Relaxed structures: amorphous Al0.6Sn0.4O1.24N0.31 on GaN

The learned potential PET-MAD made the insulator by melting and quenching. DFT then relaxed each cell, the stacks only partly.

A cell of the glass alone (Al29N15O59Sn19), relaxed in r2SCAN:
122
Lattice="11.7233 0.0241 0.2868 0.0241 11.5492 -0.2485 0.2868 -0.2485 11.9229" pbc="T T T"
O 3.719 9.039 -0.092
O 1.833 6.34 0.008
O 0.655 8.767 0.038
O 4.881 11.545 0.233
O 8.11 0.709 0.41
N 5.854 3.023 0.386
O 10.607 6.824 0.57
Al 9.784 1.317 0.734
Al 2.184 9.267 0.668
O 9.51 9.19 0.836
Sn 6.39 1.223 1.083
Sn 4.074 3.603 1.149
O 7.545 6.845 1.349
O 3.779 5.778 1.485
N 2.147 10.946 1.546
O 1.365 4.423 1.627
Al 11.188 8.224 1.585
O 9.639 2.846 1.715
Sn 4.84 7.766 1.68
Al 8.495 8.165 1.831
O 10.482 0.318 1.98
Al 11.221 3.725 1.962
Al 1.991 6.181 2.024
O 2.66 8.129 2.105
O 0.48 7.009 2.376
Sn 0.418 0.431 2.599
Sn 3.837 0.428 2.551
N 3.235 2.466 2.616
Sn 8.307 4.247 2.638
O 0.358 2.46 2.692
O 11.607 9.616 2.831
N 5.904 0.845 3.01
O 10.326 4.901 2.989
O 9.834 7.754 2.974
O 7.752 9.196 3.088
Al 1.733 3.484 3.317
Sn 1.936 9.627 3.425
O 3.973 10.357 3.543
Al 10.887 6.426 3.595
O 2.19 5.305 3.747
Sn 9.851 9.737 3.884
N 1.217 -0.075 4.384
Al 6.817 8.526 4.461
N 9.095 11.461 4.535
Sn 7.065 0.2 4.562
O 8.068 4.188 4.798
O 5.18 7.823 4.759
O 0.931 3.512 5.101
O 7.983 7.391 5.117
O 6.299 10.091 5.131
O 11.298 6.431 5.294
N 2.235 9.113 5.41
Sn 4.257 9.652 5.465
Sn 1.402 5.63 5.558
O 10.528 9.062 5.575
O 5.455 5.308 5.85
Sn 7.438 5.698 6.016
Sn 1.035 10.734 6.03
Al 8.071 3.015 6.116
O 9.74 2.512 6.246
N 7.334 1.341 6.281
Al 4.723 6.91 6.324
Al 11.519 2.597 6.425
Al 9.934 7.603 6.398
Al 9.422 0.682 6.462
O 3.029 6.479 6.61
O 11.299 0.757 6.753
O 4.398 11.068 6.91
O 9.124 5.976 7.027
O 4.718 8.543 7.17
O 7.148 3.962 7.274
O 1.127 5.286 7.444
O 1.909 0.571 7.64
O 8.712 8.421 7.668
Al 5.557 4.641 7.754
O 5.971 6.423 7.816
O 11.033 7.39 7.777
O 0.383 10.063 7.802
O 9.181 -0.092 8.08
Sn 6.386 1.205 8.121
O 11.733 2.93 8.148
O 6.68 10.706 8.072
O 3.817 4.457 8.196
Al 5.107 9.88 8.24
Al 8.291 9.964 8.287
Al 3.476 0.434 8.383
Al 2.618 5.907 8.437
Al 0.242 8.464 8.425
N 4.557 1.814 8.753
Sn 11.814 0.846 8.933
Al 11.939 4.473 8.921
Sn 9.402 6.744 8.952
O 1.5 7.395 9.116
O 3.912 10.731 9.403
Al 4.234 3.396 9.591
O 5.89 4.162 9.631
N 7.52 1.801 9.688
Sn 5.89 7.108 9.688
O 1.52 4.768 9.819
O 3.915 6.497 9.769
O 5.683 9.073 9.79
N 10.61 5.296 9.89
O 8.62 10.098 10.023
O 10.842 8.398 10.147
Sn 9.03 0.611 10.187
N 7.845 6.938 10.194
Al 7.004 3.241 10.691
Sn 0.39 6.776 10.71
N 2.026 1.126 10.801
Al 4.692 10.097 10.893
O 10.024 2.2 11.066
Al 9.973 9.625 11.139
O 10.591 11.296 11.089
Al 10.091 3.984 11.171
N 3.486 3.845 11.271
O 8.292 4.349 11.389
Al 3.881 5.751 11.407
Al 1.667 4.315 11.602
O 5.688 6.255 11.625
Al 7.571 5.972 11.695
N 1.602 1.15 11.813
O 11.669 3.856 12.107

A cell of the glass alone (Al29N15O59Sn19), relaxed in r2SCAN:
122
Lattice="11.6087 0.0113 0.055 0.0113 11.5617 0.0988 0.055 0.0988 11.6199" pbc="T T T"
O 6.256 2.732 0.329
O 4.204 6.265 0.319
N 0.173 10.044 0.306
N 4.301 0.336 0.376
O 8.843 4.214 0.393
Al 9.924 2.857 0.872
Al 7.466 7.574 0.856
O 8.322 9.226 1.095
O 1.46 4.924 1.201
Al 3.263 4.973 1.198
O 1.746 1.335 1.337
Sn 1.186 8.528 1.32
O 3.611 8.927 1.315
Sn 0.103 0.031 1.476
Al 4.477 7.402 1.657
O 6.692 11.006 1.82
Al 6.913 2.807 1.955
O 3.576 3.562 2.232
O 8.575 2.396 2.298
O 10.635 3.694 2.375
N 6.236 7.459 2.443
Al 8.213 10.406 2.408
Sn 4.942 0.136 2.475
O 6.038 4.238 2.536
Al 2.449 2.279 2.609
Al 0.576 4.431 2.637
O 3.509 6.324 2.737
O 1.112 10.164 2.785
N 9.885 11.24 2.753
O 5.991 1.784 3.028
Al 4.788 3.051 3.429
O 0.744 6.032 3.395
O 3.618 1.473 3.62
N 11.287 0.982 3.662
O 1.327 3.132 3.655
O 9.91 7.801 3.67
N 10.231 0.251 3.758
Sn 9.297 3.304 3.967
Sn 6.129 5.691 3.955
Al 2.354 6.544 4.042
Sn 6.092 8.87 4.04
O 7.969 9.782 4.057
Al 10.845 6.489 4.209
N 4.775 10.441 4.18
Al 1.409 9.899 4.453
O 7.655 4.378 4.588
O 10.312 4.888 4.641
O 2.037 8.195 4.707
O 4.669 4.01 4.876
Sn 9.702 9.199 5.035
Sn 0.93 1.764 5.27
O 2.116 11.315 5.297
N 6.096 7.33 5.371
O 2.487 5.66 5.505
Al 3.851 11.122 5.643
N 11.643 9.524 5.737
O 8.931 2.373 5.838
O 11.271 6.749 5.905
Al 3.285 4.23 5.975
Al 0.947 7.871 6.137
O 11.266 3.227 6.355
Al 10.757 5.038 6.421
O 11.307 0.672 6.572
N 2.213 2.664 6.619
Sn 7.475 3.783 6.601
O 4.563 0.765 6.8
O 8.817 8.912 6.76
O 9.072 5.219 7.007
O 4.066 9.873 7.01
Al 0.258 10.637 7.141
Al 10.104 1.843 7.194
Sn 5.99 8.078 7.285
O 4.109 3.991 7.538
Al 3.75 2.151 7.613
O 1.689 7.757 7.718
O 6.744 10.143 7.718
O 0.281 5.119 7.768
Al 0.75 3.374 7.866
Al 5.197 10.948 7.921
O 1.712 10.322 8.07
O 8.917 0.795 8.248
Sn 8.768 10.305 8.187
Al 3.007 8.958 8.326
Al 8.711 6.267 8.367
O 7.167 7.064 8.581
O 10.794 10.325 8.569
O 10.92 2.498 8.672
N 4.504 7.835 8.659
O 10.095 7.21 8.884
Sn 0.609 6.629 9.087
O 1.629 3.477 9.402
N 4.107 2.19 9.485
Sn 3.587 4.312 9.49
O 4.971 11.168 9.61
O 7.294 2.52 9.654
O 8.662 5.088 9.666
O 5.473 4.975 9.797
Al 8.578 1.298 9.996
O 2.255 5.827 10.011
O 8.761 9.485 10.043
Sn 0.888 10.358 10.005
O 2.815 9.456 10.138
N 1.134 0.799 10.156
Sn 5.539 7.017 10.229
O 0.237 8.318 10.183
Al 11.33 1.974 10.337
Al 10.046 8.275 10.345
Sn 5.714 1.344 10.528
O 7.366 0.097 10.576
O 11.376 5.578 10.697
Sn 7.159 4.286 10.757
Sn 2.715 1.638 11.032
Al 1.179 4.498 11.073
Al 9.671 5.594 11.058
N 9.809 1.511 11.283
N 6.125 8.793 11.292
Sn 4.39 9.988 11.278
Al 7.546 10.016 11.275
O 3.043 3.758 11.421
O 11.654 3.196 11.597
O 6.922 6.201 11.568
O 9.282 7.238 11.6

A cell of the glass alone (Al29N15O59Sn19), relaxed in r2SCAN:
122
Lattice="11.9717 -0.2757 -0.0727 -0.2757 11.632 -0.2959 -0.0727 -0.2959 11.4808" pbc="T T T"
O 4.99 8.564 -0.173
N 11.113 8.288 -0.122
O 5.644 5.707 0.029
N 8.828 5.67 0.007
O 7.657 8.089 -0.032
O -0.074 4.958 0.281
O 5.452 2.347 0.42
Al 2.039 10.968 0.43
O 5.294 11.21 0.391
Al 7.177 6.397 0.505
O 9.872 3.001 0.56
O 0.372 11.355 0.617
O 3.168 0.897 0.72
Sn 4.436 4.084 0.78
O 7.886 0.832 1.209
O 3.376 6.062 1.223
Sn 11.096 9.843 1.302
Sn 9.928 4.73 1.49
Al 7.669 8.726 1.677
O 9.151 9.718 1.679
O 2.879 10.189 1.816
Sn 6.422 1.981 2.161
O 7.229 7.025 2.173
Sn 4.865 10.44 2.241
O 3.29 3.222 2.341
Al 3.207 1.446 2.438
O 10.705 0.414 2.547
N 5.917 4.005 2.468
O 6.878 10.113 2.476
Sn 8.791 0.005 2.86
Sn 3.435 6.993 2.972
O 4.857 8.489 3.017
N 4.954 0.823 3.145
O 1.834 8.033 3.106
N 8.91 5.394 3.163
O 1.898 0.722 3.333
N -0.125 10.271 3.336
Al 6.93 5.426 3.385
O 7.877 1.776 3.542
Al 0.176 0.638 3.649
N 9.779 4.143 3.693
O 5.178 6.039 3.728
Sn 1.924 9.945 3.673
Sn 4.287 4.011 3.937
O 2.805 5.529 4.315
O 10.928 6.874 4.325
Al 9.064 6.893 4.501
O 9.021 8.667 4.48
O 3.597 10.679 4.537
Al 5.666 7.738 4.563
Al 8.536 2.958 4.659
O 8.967 -0.318 4.841
O 7.211 6.763 4.777
O 7.258 4.2 4.905
Sn 11.1 8.913 4.905
Al 4.558 0.79 5.05
O 11.889 1.311 5.061
N 3.802 2.504 5.15
Sn 10.86 4.977 5.276
O 6.3 9.273 5.308
Al 7.987 9.893 5.308
O 4.174 7.658 5.549
O 1.101 9.182 5.46
O 9.367 2.154 5.902
Al 3.062 6.332 5.922
Al 10.37 0.71 6.01
O 10.712 10.64 6.032
Al 7.454 5.493 6.13
N 9.252 5.929 6.202
N 5.442 0.26 6.625
Al 0.466 2.544 6.622
Sn 4.72 9.89 6.552
N -0.033 4.333 6.7
Al 3.539 3.213 6.806
O 10.638 8.248 6.779
O 3.138 4.912 6.93
Al 1.654 8.706 7.044
O 8.373 10.073 7.031
O 1.962 6.973 7.187
O 6.357 5.824 7.343
O 11.373 1.274 7.545
O 2.06 2.447 7.514
N 3.059 9.661 7.526
Al 10.175 9.8 7.555
N 5.077 3.243 7.709
Al 9.824 6.939 7.7
Sn 5.531 1.442 8.27
Al 11.54 4.62 8.346
O 5.963 9.193 8.263
O 0.698 9.264 8.431
Al 5.744 4.711 8.514
Al 2.506 5.73 8.466
Al 7.701 9.408 8.492
O 11.314 6.382 8.672
O 9.168 8.426 8.75
O 10.416 10.815 8.933
Al 11.829 0.433 9.04
O 8.794 6.091 8.965
Al 2.291 10.404 8.996
O 1.153 4.545 9.139
O 4.248 5.724 9.127
O 1.601 0.308 9.286
O 10.266 3.813 9.392
O 7.053 3.98 9.478
Sn 2.192 2.307 9.633
O 4.026 1.598 9.674
Al 8.633 4.53 9.758
O 3.871 10.825 9.773
O 6.363 0.56 9.873
Sn 0.582 8.089 10.039
O 7.545 10.133 10.105
O 0.141 2.106 10.233
N 2.006 6.625 10.245
Sn 5.501 9.797 10.186
Sn 9.334 7.269 10.538
Sn 8.337 0.567 10.63
O 1.93 9.524 10.599
Al 11.013 3.002 10.819
Sn 3.974 6.629 10.903
N 2.756 3.736 11.008
Al 1.421 4.976 10.959
Al 4.61 0.631 11.092

A cell of the glass alone (Al29N15O59Sn19), relaxed in r2SCAN:
122
Lattice="12.1952 0.0367 -0.1181 0.0367 11.9773 0.1374 -0.1181 0.1374 11.2158" pbc="T T T"
O 9.477 7.216 0.265
N 12.218 9.606 0.476
Sn 3.558 5.273 0.559
Sn 10.158 9.234 0.638
O 2.07 1.782 0.663
O 11.686 3.601 0.86
O 1.774 4.492 0.916
Al 3.038 0.287 1.01
O 8.829 4.234 1.041
O 6.55 1.906 1.239
O 9.452 1.682 1.296
O 5.471 5.206 1.254
N 10.141 11.238 1.268
Al 1.018 2.817 1.635
Al 10.144 3.233 1.595
Sn 12.212 11.399 1.553
O 4.586 0.067 1.734
Sn 7.406 9.641 1.818
O 3.548 6.809 1.906
Al 9.008 6.841 1.93
O 5.683 8.825 2.039
O 12.118 1.307 2.184
O 2.025 11.319 2.248
Al 9.189 0.277 2.322
Sn 7.012 3.827 2.295
Al 6.017 0.699 2.403
O 7.461 6.333 2.53
Sn 5.569 6.897 2.461
N 9.103 8.684 2.497
O 7.527 11.533 2.477
N 3.854 3.203 2.61
O 10.422 6.149 2.753
O 1.062 7.433 3.044
O 10.421 3.297 3.336
O 0.916 3.147 3.396
Al 2.716 7.187 3.485
N 3.827 2.702 3.585
Al 11.828 6.936 3.609
Al 11.551 1.94 3.727
O 0.06 10.571 3.711
O 9.922 0.745 3.898
O 6.254 1.489 3.879
Al 10.362 4.89 4.032
O 4.581 7.096 4.216
O 2.949 8.972 4.225
Sn 2.006 10.77 4.205
Al 9.354 8.847 4.346
Al 1.219 4.4 4.528
O 2.487 5.644 4.487
O 11.968 5.403 4.577
O 11.011 8.144 4.593
O 7.768 8.82 4.998
Al 11.72 9.731 5.029
O 9.123 5.139 5.099
N 2.737 0.292 5.184
O 10.045 10.26 5.261
Al 6.658 1.383 5.517
O 12.017 1.877 5.475
O 4.95 4.444 5.465
Al 9.441 11.879 5.513
Sn 4.358 8.499 5.648
O 5.175 10.389 5.551
Al 3.368 4.889 5.845
O 7.688 11.781 5.764
O 2.058 3.583 5.89
O 7.429 2.949 6.053
O 0.957 9.976 6.07
Al 4.239 11.729 6.287
Al 8.674 4.23 6.436
Sn 1.737 1.581 6.474
Sn 6.966 9.819 6.466
N 5.236 1.13 6.624
Al 6.144 4.096 6.589
O 9.983 0.538 6.87
Al 10.958 1.933 6.932
O 7.377 5.274 7.136
N 5.8 8.12 7.071
O 2.977 8.484 7.171
O 10.043 3.463 7.266
O 3.192 5.654 7.432
Al 1.868 10.146 7.623
O 3.573 10.98 7.792
Al 6.946 6.851 7.931
O 1.165 12.024 7.932
O 5.481 3.674 8.162
Sn 7.809 0.658 8.31
O 12.021 2.3 8.264
O 7.563 10.52 8.263
Sn 4.674 1.869 8.384
N 2.641 2.381 8.395
Sn 4.075 7.537 8.624
N 8.312 7.744 8.687
Al 10.945 3.637 8.91
Sn 2.599 4.482 8.938
O 5.562 6.249 8.971
N 1.132 9.373 9.122
O 0.626 4.446 9.395
Al 8.297 9.367 9.425
N 5.581 0.578 9.68
Sn 1.314 1.149 9.652
Al 6 4.6 9.679
Sn 11.874 10.56 9.71
N 10.233 5.148 9.801
O 9.983 9.868 9.774
Sn 4.233 10.947 9.751
Al 9.004 6.566 9.884
O 4.591 9.028 9.873
O 9.851 2.626 10.03
O 7.625 5.408 10.022
O 2.86 6.398 10
O 7.043 3.118 10.165
O 4.203 4.161 10.308
O 8.22 0.547 10.402
Al 8.666 4.001 10.449
N 11.758 0.47 10.487
N 2.663 11.75 10.663
Al 6.757 1.515 10.832
Sn 12.009 5.366 10.908
Al 9.887 0.997 10.95
Sn 1.578 8.53 11.132
O 7.85 9.641 11.156
O 0.07 7.178 11.287

A cell of the glass alone (Al29N15O59Sn19), relaxed in r2SCAN:
122
Lattice="11.7222 0.0301 -0.2681 0.0301 11.5099 -0.0872 -0.2681 -0.0872 11.0566" pbc="T T T"
Al 10.873 5.188 -0.235
Sn 6.714 9.415 -0.066
Al 1.851 10.193 -0.015
Al 8.271 3.986 0.075
O 2.303 0.388 0.155
O 2.42 3.219 0.191
Sn 6.347 6.267 0.281
O 2.4 8.62 0.811
N 9.817 9.796 0.996
O 0.535 4.845 1.067
Sn 1.758 6.461 1.075
Sn 9.687 7.749 1.094
N 7.576 7.841 1.108
O 4.767 3.624 1.16
O 9.754 5.729 1.228
O 7.294 4.794 1.442
O 6.362 1.371 1.461
Sn 10.28 1.675 1.611
O 9.141 3.249 1.601
N 0.593 2.075 1.78
Al 1.701 3.688 1.848
O 1.106 10.476 1.781
O 6.009 10.013 1.858
O 5.404 6.55 2.151
Sn 1.994 0.635 2.428
Al 5.099 2.302 2.424
Al 8.806 4.764 2.393
Al 4.645 4.935 2.355
N 2.827 5.301 2.369
O 0.71 7.507 2.385
Al 1.692 9.019 2.594
N 3.817 1.081 2.815
N 9.063 0.691 2.933
Sn 6.512 8.333 2.938
Sn 6.983 0.104 2.982
Sn 9.785 10.131 3.042
O 10.007 7.988 3.137
O 3.312 9.081 3.183
O 4.923 3.716 3.587
O 1.845 3.413 3.721
Al 11.611 7.447 3.783
N 7.803 9.81 3.862
O 9.264 4.861 4.007
O 5.947 1.378 4.088
O 0.639 9.139 4.115
O 0.24 5.581 4.235
Sn 2.272 5.311 4.355
N 1.816 0.407 4.646
Al 4.228 0.735 4.585
O 10.995 2.566 4.565
O 10.654 11.178 4.557
Al 9.51 1.401 4.737
O 5.523 7.801 4.739
Al 10.879 4.442 4.877
Sn 3.792 8.978 5.039
O 2.435 7.167 5.085
O 4.74 10.686 5.13
O 6.47 4.868 5.239
Sn 1.386 2.256 5.267
O 8.488 2.843 5.332
Al 5.058 3.69 5.367
O 11.363 7.528 5.587
Sn 0.735 10.543 5.569
O 8.306 0.408 5.672
O 3.761 2.136 5.689
Al 8.341 4.717 5.689
O 3.705 4.856 5.732
Al 8.223 10.174 5.708
Al 6.258 6.516 5.802
O 7.994 6.698 5.79
O 10.118 5.297 6.207
Al 9.673 7.105 6.259
O 9.372 8.968 6.328
O 0.885 3.861 6.356
N 2.394 9.376 6.568
Sn 1.377 7.618 6.819
Sn 7.475 2.032 6.889
N 5.633 3.271 7.184
O 7.295 9.855 7.16
O 0.139 10.823 7.396
O 5.943 0.742 7.533
O 8.065 4.214 7.458
Al 3.703 5.257 7.485
N 5.341 6.397 7.524
O 2.109 6.032 7.701
Sn 4.226 1.936 7.898
O 3.058 0.38 8.048
Al 8.518 8.793 8.025
O 8.904 1.487 8.086
O 9.445 7.207 8.058
O 4.839 9.47 8.054
Al 3.18 10.189 8.095
Al 6.188 10.706 8.193
Al 11.275 9.799 8.314
Sn 1.146 4.11 8.403
Sn 6.455 4.761 8.439
O 0.242 8.111 8.464
N 3.156 3.738 8.553
Al 5.546 7.907 8.626
Al 10.913 6.917 8.898
O 0.256 2.418 8.996
O 9.603 9.833 8.985
O 7.195 8.301 9.152
O -0.183 5.258 9.368
Al 9.202 2.112 9.621
O 2.626 9.449 9.619
O 4.74 2.001 9.961
N 6.492 11.042 9.994
O 5.034 4.868 10.067
O 7.53 5.352 10.074
O 0.048 10.182 10.235
O 7.498 2.385 10.331
O 9.642 3.731 10.286
O 2.445 6.391 10.443
N 4.994 7.833 10.433
Al 3.845 3.485 10.498
Al 3.175 7.99 10.507
Al 10.115 10.585 10.542
O 10.684 6.994 10.64
N 10.194 0.938 10.713
Al 6.157 1.235 10.721
Sn 0.674 1.663 10.738

A cell of the glass alone (Al29N15O59Sn19), relaxed in r2SCAN:
122
Lattice="11.6923 -0.2616 0.2128 -0.2616 11.2737 0.2786 0.2128 0.2786 11.6492" pbc="T T T"
O 2.318 1.557 0.207
O 7.565 3.566 0.239
O 1.427 4.364 0.256
Al 3.142 4.947 0.356
N 6.015 1.127 0.465
O 10.608 6.783 0.476
Sn 10.65 0.301 0.591
O 8.645 0.635 0.634
Al 4.79 7.429 1.057
Sn 11.348 8.539 1.135
O 1.386 7.761 1.241
O 11.52 1.972 1.252
Al 1.565 2.858 1.262
Sn 9.696 5.038 1.316
O 8.031 6.295 1.353
Sn 7.537 2.081 1.607
O 3.425 3.366 1.601
O 3.456 6.248 1.593
O -0.05 10.665 1.737
O 5.947 4.809 1.8
O 9.319 3.17 2.215
Al 2.294 7.156 2.636
N 5.778 7.65 2.55
Al 10.852 2.408 2.944
O 0.875 3.408 2.855
Al 6.752 6.098 2.882
O 10.091 0.588 2.972
O 10.456 5.59 3.029
O 10.329 8.413 3.011
N 6.18 2.001 3.063
Sn 4.997 3.622 3.127
Al 9.738 6.938 3.819
Sn 10.9 10.206 3.841
N 2.922 8.392 3.926
O 1.838 6.022 4.016
O 7.995 6.74 4.047
Sn 4.983 8.62 4.093
Al 1.653 4.252 4.189
O 4.463 10.595 4.197
O 3.384 3.816 4.256
O 6.096 4.926 4.332
O 0.907 10.094 4.355
O 7.428 0.076 4.508
Al 5.73 0.785 4.464
Al 2.634 10.304 4.644
N 10.657 2.356 4.819
O 2.826 0.803 4.86
Sn 9.066 1.091 4.898
O 8.186 2.961 5.154
O 5.139 2.335 5.28
Al 2.671 7.081 5.274
O 6.56 8.975 5.344
Al 3.306 2.412 5.435
O 9.814 7.458 5.578
O 9.844 10.422 5.579
O 1.584 3.242 5.671
O 4.361 7.225 5.839
O 10.955 4.921 5.885
Sn 7.789 7.548 5.942
Al 0.155 2.296 5.97
Al 9.752 3.618 6.072
Sn 6.624 3.894 6.059
O 0.594 0.629 6.285
O 5.71 0.03 6.403
Al 7.013 10.5 6.418
O 2.598 9.93 6.511
Al 2.318 0.31 6.673
O 8.403 0.59 6.832
Sn 11.265 6.613 6.815
N 1.667 6.964 6.847
O 0.01 8.955 6.95
Al 10.913 10.252 7.019
O 3.309 1.713 7.133
N 6.806 6.22 7.098
O 8.485 4.221 7.163
O 10.589 2.471 7.378
Al 5.097 6.84 7.372
Al 1.714 8.77 7.46
O 7.636 9.175 7.546
N 5.678 3.316 7.815
Sn 5.21 1.276 7.911
Al 8.141 5.543 8.2
O 9.786 6.388 8.244
O 3.888 5.845 8.263
Sn 9.582 1.024 8.429
Al 2.238 6.542 8.712
O 5.219 8.036 8.736
N 10.461 10.619 8.751
O 1.665 11.201 8.766
Sn 4.043 3.881 9.016
O 2.302 8.321 9.086
N 1.877 3.621 9.277
Sn 6.675 9.357 9.319
O 0.646 6.104 9.381
O 5.798 11.16 9.439
N 4.138 1.794 9.657
Al 0.303 10.483 9.695
Sn 2.081 1.645 9.755
O 8.852 2.233 9.762
O 7.785 5.106 9.829
O 11.126 8.536 9.78
O 8.275 10.774 9.883
Al 9.588 9.501 10.061
Sn 10.507 6.677 10.151
O 0.258 0.888 10.294
Al 4.612 7.353 10.259
O 8.708 7.889 10.328
Al 8.82 3.804 10.443
Al 0.71 4.61 10.365
O 3.009 6.52 10.589
N 4.727 4.309 10.973
N 10.44 4.643 10.994
Al 2.323 8.375 11.077
O 1.192 9.731 11.096
N 5.975 6.792 11.345
N 6.709 9.337 11.443
Sn 6.969 11.344 11.37
O 4.029 8.623 11.452
Al 6.396 5.018 11.563
Sn 4.517 2.311 11.655
Al 7.559 7.708 11.713
O 10.11 9.954 11.767
